Relaxed point defects in Al4Nd5Ca2NaO16 (Pmm2)

Each is one defect in a periodic cell, named by the atoms that it adds and removes. Nearby atoms may have rearranged, and its site needn't be the most stable one. Unless it was free, the lattice is the bulk crystal's, which may come from another functional.

One interstitial H atom (Al16Ca8HNa4Nd20O64, charge +1), relaxed in r2SCAN:
113
Lattice="0 10.3899 0 -10.3843 5.1949 0 0 0 12.3055" pbc="T T T"
Al -2.599 2.587 0.045
Al -5.2 5.187 0.035
Al -0.008 5.173 0.035
O -3.896 6.485 0.01
Al -7.81 7.772 0.024
Al -2.601 7.787 0.036
O -3.901 9.085 0
Al -5.215 10.382 0.047
O -9.084 11.668 -0.001
O -3.903 11.684 0.011
Al -7.801 12.982 0.045
Al -0.02 10.371 0.117
Nd -7.777 5.187 1.734
Nd -2.602 5.187 1.733
Nd -7.796 10.377 1.733
Nd -2.625 10.38 1.742
Ca -0.012 2.615 1.778
Ca -5.199 7.784 1.756
Ca -0.009 7.758 1.773
Ca -5.202 12.98 1.764
O -2.567 2.583 1.998
O -5.215 5.181 2.013
O -0.01 5.172 2.006
O -7.835 7.755 1.985
O -2.566 7.816 1.997
O -5.205 10.378 2.014
O -0.011 10.383 2.001
O -7.81 13.003 1.998
O -7.787 5.192 4.001
O -2.599 5.209 3.999
O -5.177 7.805 4.028
O -7.792 10.4 3.999
O -2.609 10.398 3.996
O -10.373 12.975 4.028
O -5.168 12.971 4.038
O 0.001 2.596 4.051
Nd -2.6 2.592 4.476
Nd -10.38 5.202 4.495
Nd -5.175 5.199 4.513
Nd 0.001 5.22 4.517
Nd -7.78 7.798 4.467
Nd -2.595 7.793 4.478
Nd -5.183 10.396 4.524
Nd -7.789 12.981 4.473
O -1.302 1.312 6.116
O -6.498 3.886 6.104
O -3.872 3.888 6.124
O -1.314 3.901 6.106
O -9.054 6.516 6.101
O -6.493 6.508 6.104
O -3.871 6.507 6.126
O -1.31 6.516 6.144
O -9.063 9.098 6.105
O -6.501 9.084 6.118
O -3.864 9.085 6.146
O -1.301 9.096 6.093
O -6.501 11.699 6.122
O -9.065 14.292 6.112
O -9.066 11.715 6.151
O -3.862 11.696 6.163
Al -10.378 7.818 6.346
Al -5.186 2.598 6.395
Al -7.761 5.2 6.391
Al -2.594 5.202 6.426
Al -5.183 7.796 6.396
Al -7.783 10.396 6.423
Al -2.579 10.39 6.442
Al -10.382 13.003 6.403
Na -10.266 5.317 7.687
Ca -2.584 2.615 7.914
Ca -7.778 7.799 7.908
Ca -2.589 7.797 7.932
Ca -7.774 12.997 7.914
Na -5.183 5.198 7.967
Na -10.382 10.37 7.953
Na -5.226 10.388 7.962
O -5.214 2.608 8.24
O -7.778 5.201 8.22
O -2.591 5.178 8.247
O -10.38 7.803 8.208
O -5.202 7.792 8.239
O -7.778 10.379 8.243
O -0.023 7.869 8.257
O -2.502 10.357 8.271
H -0.462 9.957 9.453
O -10.368 5.207 10.171
O -2.628 2.587 10.277
O -7.787 7.794 10.27
O -2.626 7.763 10.291
O -10.38 10.393 10.349
O -7.797 12.966 10.279
O -5.2 5.193 10.36
O -5.182 10.391 10.361
Nd -0.015 2.646 10.482
Nd -7.738 5.182 10.473
Nd -2.629 5.186 10.493
Nd -5.204 7.776 10.508
Nd -7.771 10.374 10.489
Nd -2.719 10.398 10.522
Nd -10.378 12.873 10.53
Nd -5.206 12.989 10.51
O -1.313 1.266 12.232
O -9.112 6.453 12.189
O -1.309 9.096 12.215
O -9.108 14.283 12.236
O -6.512 3.89 12.287
O -3.894 3.889 12.303
O -1.316 3.886 12.274
O -6.517 6.478 12.289
O -1.314 6.477 12.297
O -9.092 9.073 12.282
O -6.514 9.08 12.296
O -6.513 11.677 12.298

One interstitial H atom (Al16Ca8HNa4Nd20O64, charge -1), relaxed in r2SCAN:
113
Lattice="0 10.3899 0 -10.3843 5.1949 0 0 0 12.3055" pbc="T T T"
Al -2.6 2.596 0.036
Al -7.786 7.806 0.036
Al -0.023 10.378 0.003
Al -7.802 13.001 0.031
O -9.1 6.507 0.106
Ca -5.206 2.608 1.732
Nd -2.604 5.193 1.702
Ca -5.201 7.813 1.731
Ca -0.027 7.783 1.743
Nd -7.775 10.399 1.704
Nd -2.61 10.364 1.701
Ca 0.001 2.598 1.8
Nd -7.811 5.206 1.785
O -7.6 7.987 1.947
O -0.197 10.178 1.942
O -2.621 2.618 1.984
O -5.201 5.179 1.98
O -0.019 5.206 1.979
O -2.582 7.809 1.962
O -5.237 10.372 1.964
O -7.798 13.012 1.976
H -9.096 6.48 3.043
O -2.607 5.211 3.976
O -5.173 7.783 4.014
O -0.008 7.786 4.031
O -7.796 10.403 3.983
O -2.633 10.392 3.979
O -5.211 12.966 4.008
O -0.203 2.805 4.073
O -7.582 4.987 4.05
Nd -7.796 7.791 4.39
Nd -0.007 10.381 4.425
Nd -2.607 2.615 4.454
Nd -5.201 5.171 4.497
Nd -0.027 5.202 4.498
Nd -2.618 7.789 4.451
Nd -5.193 10.395 4.495
Nd -7.769 12.976 4.458
O -9.081 6.499 5.979
O -1.318 1.299 6.071
O -3.889 3.887 6.105
O -6.522 6.508 6.081
O -3.89 6.507 6.12
O -1.334 6.506 6.109
O -9.071 9.073 6.08
O -6.508 9.088 6.082
O -3.888 9.082 6.103
O -1.337 9.072 6.085
O -9.076 11.695 6.129
O -6.505 11.686 6.122
O -3.879 11.698 6.115
O -9.085 14.28 6.084
O -6.501 3.86 6.189
O -1.344 3.903 6.182
Al -0.019 2.605 6.315
Al -0.013 7.799 6.345
Al -7.79 5.185 6.353
Al -2.615 5.201 6.428
Al -5.213 7.794 6.357
Al -7.796 10.377 6.396
Al -2.596 10.387 6.385
Al -5.192 12.977 6.406
Na 0 0.01 7.936
Ca -2.586 2.592 7.893
Na -5.217 5.196 7.95
Na -0.006 5.185 7.938
Ca -7.821 7.773 7.879
Ca -2.603 7.799 7.887
Na -5.204 10.383 7.946
Ca -7.815 13.001 7.879
O -5.163 2.586 8.233
O -7.832 5.23 8.194
O -2.628 5.209 8.238
O -10.364 7.761 8.184
O -5.234 7.804 8.202
O -0.021 7.818 8.202
O -7.794 10.352 8.217
O -2.573 10.38 8.209
O -2.656 7.753 10.23
O -7.815 12.978 10.228
O -2.596 2.584 10.25
O -5.195 5.225 10.325
O -10.335 5.27 10.338
O -7.856 7.735 10.258
O -10.382 10.406 10.323
O -5.151 10.445 10.304
Nd 0.001 2.58 10.479
Nd -7.815 5.21 10.468
Nd -2.615 5.196 10.472
Nd -5.203 7.773 10.467
Nd -0.003 7.782 10.476
Nd -7.811 10.403 10.46
Nd -2.622 10.409 10.458
Nd -5.2 12.986 10.488
O -6.503 9.11 12.132
O -1.336 9.082 12.131
O -6.508 3.895 12.234
O -1.324 1.291 12.281
O -3.892 3.899 12.253
O -1.314 3.896 12.259
Al -5.214 5.196 12.302
Al -0.007 5.193 12.302
O -6.519 6.491 12.275
O -3.899 6.49 12.284
O -1.322 6.489 12.252
Al -2.613 7.788 12.296
O -9.081 9.1 12.264
O -3.901 9.091 12.254
Al -5.201 10.396 12.266
O -9.089 11.696 12.265
O -6.513 11.695 12.255
O -3.897 11.695 12.284
O -9.086 14.297 12.254

One interstitial H atom (Al16Ca8HNa4Nd20O64, atomic moments summing to 0.7 μB), loosely relaxed in r2SCAN:
113
Lattice="0 10.3899 0 -10.3843 5.1949 0 0 0 12.3055" pbc="T T T"
Al -2.593 2.598 0.022
Al -10.38 5.198 0.003
Al -5.188 5.193 0.011
Al -7.793 7.8 0.044
Al -2.592 7.795 0.036
Al -5.193 10.399 0
Al -7.788 12.994 0.042
O -6.49 6.505 0.07
Ca 0.001 2.61 1.749
Nd -7.798 5.19 1.747
Nd -2.594 5.181 1.716
Ca -0.001 7.797 1.746
Ca -5.146 7.854 1.711
Nd -7.802 10.39 1.72
Nd -2.586 10.397 1.712
Ca -5.187 2.597 1.752
O -2.615 2.608 1.991
O -5.101 5.071 1.991
O -2.596 7.813 1.997
O -7.91 7.888 1.989
O -10.363 10.378 1.993
O -5.177 10.395 1.997
O -7.794 13.003 2
O -10.38 15.577 2
H -6.31 6.646 3.11
O -0.017 2.592 4.033
O -7.882 5.107 4.027
O -2.579 5.191 3.995
O -0.009 7.78 4.026
O -5.129 7.862 4.016
O -7.793 10.403 3.998
O -2.594 10.401 3.991
O -5.198 12.971 4.04
Nd -2.582 2.593 4.469
Nd -5.173 5.148 4.511
Nd -0.009 5.197 4.509
Nd -7.829 7.814 4.455
Nd -2.587 7.788 4.461
Nd -5.2 10.399 4.508
Nd -0.002 10.379 4.512
Nd -7.812 12.984 4.469
O -1.319 1.304 6.129
O -6.509 3.88 6.112
O -3.87 3.871 6.115
O -1.317 3.886 6.122
O -9.071 6.508 6.11
O -6.511 6.5 6.051
O -3.885 6.494 6.095
O -1.322 6.502 6.124
O -9.081 9.086 6.114
O -6.518 9.072 6.1
O -3.882 9.074 6.108
O -1.322 9.075 6.111
O -9.077 11.695 6.125
O -6.514 11.694 6.129
O -3.88 11.69 6.115
O -9.08 14.268 6.147
Al -0.005 2.596 6.389
Al -7.793 5.192 6.394
Al -2.601 5.191 6.414
Al -5.198 7.785 6.37
Al -0.007 7.788 6.402
Al -7.794 10.385 6.418
Al -2.6 10.384 6.415
Al -5.194 12.98 6.383
Ca -2.602 2.595 7.907
Ca -7.786 7.779 7.914
Ca -2.604 7.788 7.912
Ca -7.786 12.996 7.907
Na -10.382 5.195 7.97
Na -5.201 5.194 7.978
Na -10.383 10.386 7.974
Na -5.198 10.382 7.967
O -5.188 2.602 8.226
O -7.774 5.216 8.222
O -2.618 5.196 8.231
O -10.373 7.796 8.227
O -5.206 7.778 8.212
O -0.018 7.791 8.235
O -7.792 10.37 8.235
O -2.607 10.372 8.232
O -0.004 0.017 10.344
O -2.572 2.574 10.257
O -0.029 5.224 10.337
O -7.75 7.761 10.276
O -2.599 7.779 10.27
O -5.202 10.404 10.342
O -7.784 12.984 10.262
O -5.231 5.247 10.355
Nd -5.198 2.6 10.491
Nd -0.005 2.591 10.49
Nd -7.777 5.204 10.475
Nd -2.586 5.2 10.479
Nd -5.199 7.786 10.485
Nd 0.001 7.792 10.494
Nd -7.782 10.397 10.48
Nd -2.591 10.387 10.479
O -3.878 3.896 12.216
O -9.079 9.101 12.214
O -1.303 1.301 12.29
O -6.504 3.906 12.277
O -1.304 3.898 12.278
Al -0.002 5.2 12.298
O -9.07 6.492 12.28
O -3.884 6.497 12.293
O -1.306 6.498 12.293
O -6.498 9.097 12.285
O -3.885 9.096 12.27
O -1.305 9.095 12.271
O -9.076 11.692 12.276
O -6.499 11.696 12.282
O -3.882 11.691 12.27
O -9.076 14.29 12.269

One interstitial H atom (Al16Ca8HNa4Nd20O64, charge +1), relaxed in HSE06:
113
Lattice="0 10.3899 0 -10.3843 5.1949 0 0 0 12.3055" pbc="T T T"
Al -2.598 2.587 0.048
Al -5.197 5.187 0.029
Al -0.006 5.174 0.036
O -3.894 6.487 0
Al -7.809 7.771 0.027
Al -2.599 7.789 0.038
Al -5.214 10.382 0.042
Al -7.799 12.984 0.047
Al -0.019 10.371 0.123
Nd -7.765 5.187 1.732
Nd -2.601 5.19 1.726
Nd -7.793 10.38 1.725
Nd -2.632 10.381 1.739
Ca -0.009 2.618 1.799
Ca -5.197 7.787 1.771
Ca -0.009 7.756 1.792
Ca -5.199 12.982 1.778
O -2.569 2.587 2.009
O -5.213 5.185 2.016
O -0.009 5.174 2.015
O -7.83 7.753 1.998
O -2.571 7.82 2.007
O -5.203 10.381 2.016
O -0.007 10.386 2.007
O -7.805 13.007 2.008
O -7.786 5.189 3.968
O -2.603 5.211 3.964
O -5.179 7.806 4.042
O -7.794 10.399 3.964
O -2.615 10.397 3.966
O -10.375 12.97 4.048
O -0.001 2.597 4.069
O -5.169 12.97 4.051
Nd -2.603 2.589 4.481
Nd -10.38 5.201 4.501
Nd -5.175 5.2 4.525
Nd 0 5.222 4.532
Nd -7.781 7.796 4.473
Nd -2.598 7.792 4.483
Nd -5.184 10.396 4.534
Nd -7.791 12.979 4.478
O -1.306 1.307 6.1
O -6.503 3.883 6.089
O -3.871 3.89 6.109
O -1.319 3.9 6.093
O -9.05 6.515 6.087
O -6.495 6.504 6.09
O -3.869 6.507 6.112
O -1.313 6.513 6.129
O -9.064 9.101 6.093
O -6.507 9.083 6.104
O -3.864 9.087 6.127
O -1.305 9.095 6.08
O -9.063 11.715 6.136
O -6.504 11.695 6.107
O -3.86 11.697 6.144
O -9.066 14.294 6.097
Al -10.38 7.817 6.337
Al -5.187 2.597 6.383
Al -7.761 5.198 6.4
Al -2.595 5.202 6.435
Al -5.185 7.796 6.384
Al 0.001 7.807 6.396
Al -7.785 10.396 6.433
Al -2.582 10.389 6.45
Na -10.264 5.319 7.688
Ca -2.584 2.611 7.927
Ca -7.779 7.799 7.924
Ca -2.588 7.799 7.945
Ca -7.774 12.998 7.929
Na -5.185 5.194 7.978
Na 0 5.177 7.97
Na -5.223 10.387 7.974
O -7.777 5.201 8.236
O -10.381 7.806 8.221
O -5.2 7.791 8.245
O -5.211 12.994 8.246
O -2.595 5.178 8.263
O -0.021 7.86 8.27
O -7.78 10.381 8.26
O -2.511 10.358 8.286
H -0.465 9.96 9.456
O -10.37 5.206 10.17
O -2.629 2.59 10.279
O -7.782 7.798 10.273
O -2.632 7.755 10.291
O -7.793 12.962 10.28
O -5.205 5.193 10.361
O -10.379 10.396 10.356
O -5.171 10.391 10.363
Nd -0.012 2.652 10.49
Nd -7.736 5.181 10.483
Nd -2.635 5.188 10.503
Nd -5.204 7.773 10.507
Nd -7.766 10.375 10.5
Nd -2.726 10.4 10.535
Nd -10.374 12.858 10.542
Nd -5.204 12.988 10.509
O -1.317 1.261 12.224
O -9.11 6.452 12.176
O -1.308 9.097 12.208
O -9.102 14.289 12.228
O -6.51 3.89 12.275
O -3.887 3.894 12.291
O -1.316 3.887 12.266
O -6.52 6.474 12.278
O -1.319 6.472 12.289
O -9.085 9.078 12.275
O -6.513 9.079 12.286
O -3.895 9.09 12.291
O -9.079 11.669 12.297
O -6.517 11.674 12.287
O -3.9 11.685 12.304

One interstitial H atom (Al16Ca8HNa4Nd20O64, atomic moments summing to 0.5 μB), relaxed in HSE06:
113
Lattice="0 10.3899 0 -10.3843 5.1949 0 0 0 12.3055" pbc="T T T"
O -3.885 3.898 0.009
Al -5.195 5.189 0.034
Al -0.006 5.174 0.047
O -6.519 6.474 0.003
O -3.893 6.489 0.034
O -1.317 6.473 0.009
Al -7.806 7.775 0.035
Al -2.599 7.79 0.038
O -6.51 9.08 0
O -3.891 9.096 0.005
O -9.084 11.673 0.023
O -6.518 11.673 0.016
O -3.901 11.686 0.027
Al -2.599 2.588 0.052
Al -5.214 10.384 0.051
Al -0.017 10.372 0.127
Al -7.798 12.984 0.053
Nd -7.771 5.184 1.729
Nd -2.601 5.187 1.724
Nd -7.794 10.376 1.724
Nd -2.625 10.377 1.736
Ca -0.009 2.614 1.785
Ca -5.197 7.788 1.768
Ca -0.008 7.764 1.787
Ca -5.199 12.985 1.774
O -2.572 2.595 2.028
O -5.219 5.177 2.038
O -0.013 5.173 2.035
O -7.816 7.773 2.02
O -2.565 7.83 2.023
O -5.202 10.371 2.039
O -0.017 10.371 2.028
O -7.803 13.018 2.027
O -7.799 5.206 3.979
O -2.608 5.225 3.975
O -7.799 10.413 3.975
O -2.612 10.408 3.977
O -10.378 7.773 4.065
O -5.172 7.791 4.051
O -10.373 12.965 4.057
O -5.17 12.961 4.056
Nd -2.602 2.594 4.472
Nd -10.382 5.202 4.497
Nd -5.178 5.201 4.513
Nd -0.001 5.219 4.516
Nd -7.784 7.797 4.465
Nd -2.596 7.798 4.476
Nd -5.187 10.396 4.521
Nd -7.789 12.984 4.471
O -1.307 1.309 6.098
O -6.504 3.885 6.078
O -3.873 3.893 6.097
O -1.319 3.901 6.077
O -9.054 6.516 6.094
O -6.498 6.505 6.086
O -3.869 6.508 6.108
O -1.313 6.512 6.123
O -9.066 9.101 6.082
O -6.508 9.083 6.089
O -3.867 9.09 6.117
O -1.307 9.096 6.081
O -9.063 11.714 6.129
O -6.504 11.696 6.101
O -3.862 11.699 6.132
O -9.067 14.295 6.092
Al -10.382 7.818 6.327
Al -5.188 2.599 6.366
Al -7.764 5.199 6.389
Al -2.596 5.201 6.417
Al -5.186 7.797 6.365
Al 0.001 7.806 6.374
Al -7.785 10.395 6.414
Al -2.586 10.392 6.431
Na -10.282 5.308 7.703
Ca -2.586 2.612 7.928
Ca -7.779 7.803 7.923
Ca -2.589 7.799 7.943
Ca -7.778 13 7.928
Na -5.185 5.195 7.976
Na 0 5.179 7.967
Na -5.218 10.388 7.971
O -5.207 2.608 8.229
O -0.004 2.619 8.206
O -7.775 5.19 8.225
O -2.593 5.174 8.244
O -5.204 7.798 8.226
O -7.78 10.372 8.241
O -0.015 7.857 8.254
O -2.529 10.368 8.269
H -0.439 9.942 9.525
O -10.343 5.245 10.202
O -2.624 2.581 10.281
O -7.793 7.785 10.274
O -2.629 7.751 10.287
O -7.797 12.957 10.28
O -5.203 5.2 10.365
O -10.382 10.396 10.361
O -5.177 10.399 10.367
Nd -5.205 2.604 10.491
Nd -0.005 2.658 10.477
Nd -7.728 5.191 10.476
Nd -2.643 5.192 10.485
Nd -5.2 7.773 10.487
Nd -7.758 10.375 10.482
Nd -2.735 10.408 10.52
Nd -10.368 12.843 10.526
O -9.107 6.46 12.239
O -1.305 9.094 12.222
O -1.32 1.262 12.263
O -6.508 3.89 12.295
O -1.312 3.885 12.289
O -9.083 9.082 12.301
O -9.096 14.289 12.254

One interstitial H atom (Al16Ca8HNa4Nd20O64, charge -1), loosely relaxed in HSE06:
113
Lattice="0 10.3899 0 -10.3843 5.1949 0 0 0 12.3055" pbc="T T T"
Al -2.599 2.596 0.034
Al -7.785 7.806 0.035
Al -0.022 10.379 0.003
Al -7.802 13 0.029
O -9.099 6.508 0.115
Ca -5.202 2.603 1.747
Nd -2.605 5.188 1.698
Ca -5.194 7.815 1.748
Nd -7.77 10.395 1.7
Nd -2.607 10.358 1.694
Ca 0 2.6 1.817
Nd -7.803 5.196 1.783
Ca -0.028 7.78 1.76
O -0.217 10.182 1.949
O -2.619 2.621 1.991
O -5.2 5.18 1.985
O -0.021 5.207 1.986
O -2.582 7.814 1.966
O -7.597 8.005 1.955
O -5.244 10.372 1.967
O -7.795 13.016 1.982
H -9.083 6.469 3.064
O -2.607 5.219 3.94
O -7.793 10.404 3.95
O -2.639 10.394 3.946
O -7.546 4.956 4.005
O -5.177 7.784 4.028
O -0.014 7.794 4.042
O -5.209 12.96 4.021
O -0.218 2.818 4.081
Nd -7.787 7.808 4.399
Nd -0.018 10.37 4.436
Nd -2.604 2.628 4.461
Nd -5.204 5.16 4.507
Nd -0.038 5.199 4.506
Nd -2.624 7.787 4.46
Nd -5.192 10.397 4.506
Nd -7.76 12.98 4.466
O -9.078 6.498 5.942
O -1.318 1.292 6.054
O -3.89 3.891 6.094
O -6.526 6.507 6.065
O -3.888 6.508 6.109
O -1.337 6.503 6.095
O -9.069 9.077 6.064
O -6.512 9.09 6.075
O -3.889 9.087 6.09
O -1.344 9.071 6.076
O -9.074 11.697 6.113
O -6.504 11.682 6.109
O -3.875 11.7 6.105
O -9.087 14.287 6.068
O -6.505 3.857 6.18
O -1.351 3.903 6.172
Al -0.021 2.606 6.296
Al -5.213 7.794 6.348
Al -0.013 7.798 6.333
Al -7.79 5.185 6.355
Al -2.618 5.202 6.437
Al -7.797 10.38 6.405
Al -2.598 10.388 6.396
Al -5.192 12.978 6.399
Ca -2.583 2.592 7.901
Ca -7.824 7.772 7.891
Ca -2.605 7.799 7.896
Ca -7.816 13.004 7.885
Na -10.383 5.207 7.952
Na -5.223 5.197 7.967
Na -0.009 5.183 7.955
Na -5.205 10.382 7.962
O -5.167 2.587 8.245
O -7.833 5.233 8.205
O -10.365 7.761 8.187
O -5.232 7.802 8.213
O -0.019 7.815 8.212
O -7.797 10.354 8.234
O -2.576 10.381 8.227
O -2.629 5.21 8.254
O -2.596 2.579 10.245
O -2.662 7.74 10.225
O -7.818 12.974 10.226
O -5.195 5.233 10.331
O -10.321 5.286 10.344
O -7.865 7.718 10.255
O -10.382 10.413 10.328
O -5.142 10.457 10.307
Nd -7.82 5.213 10.481
Nd -2.618 5.195 10.486
Nd -10.378 7.771 10.485
Nd -5.196 7.767 10.475
Nd -7.819 10.403 10.474
Nd -2.629 10.412 10.474
Nd -10.38 12.973 10.484
Nd -5.198 12.986 10.496
O -6.501 9.105 12.109
O -1.331 9.078 12.108
O -6.506 3.892 12.227
O -3.886 3.904 12.245
O -1.327 6.482 12.248
O -3.894 9.096 12.247
O -6.519 11.687 12.245
O -1.331 1.285 12.27
O -1.313 3.894 12.252
Al -5.213 5.195 12.301
Al -0.006 5.191 12.302
O -6.523 6.486 12.272
O -3.897 6.49 12.28
Al -2.611 7.789 12.29
O -9.073 9.106 12.254
Al -5.2 10.396 12.262
O -9.089 11.697 12.258
O -3.896 11.696 12.279
O -9.079 14.303 12.253
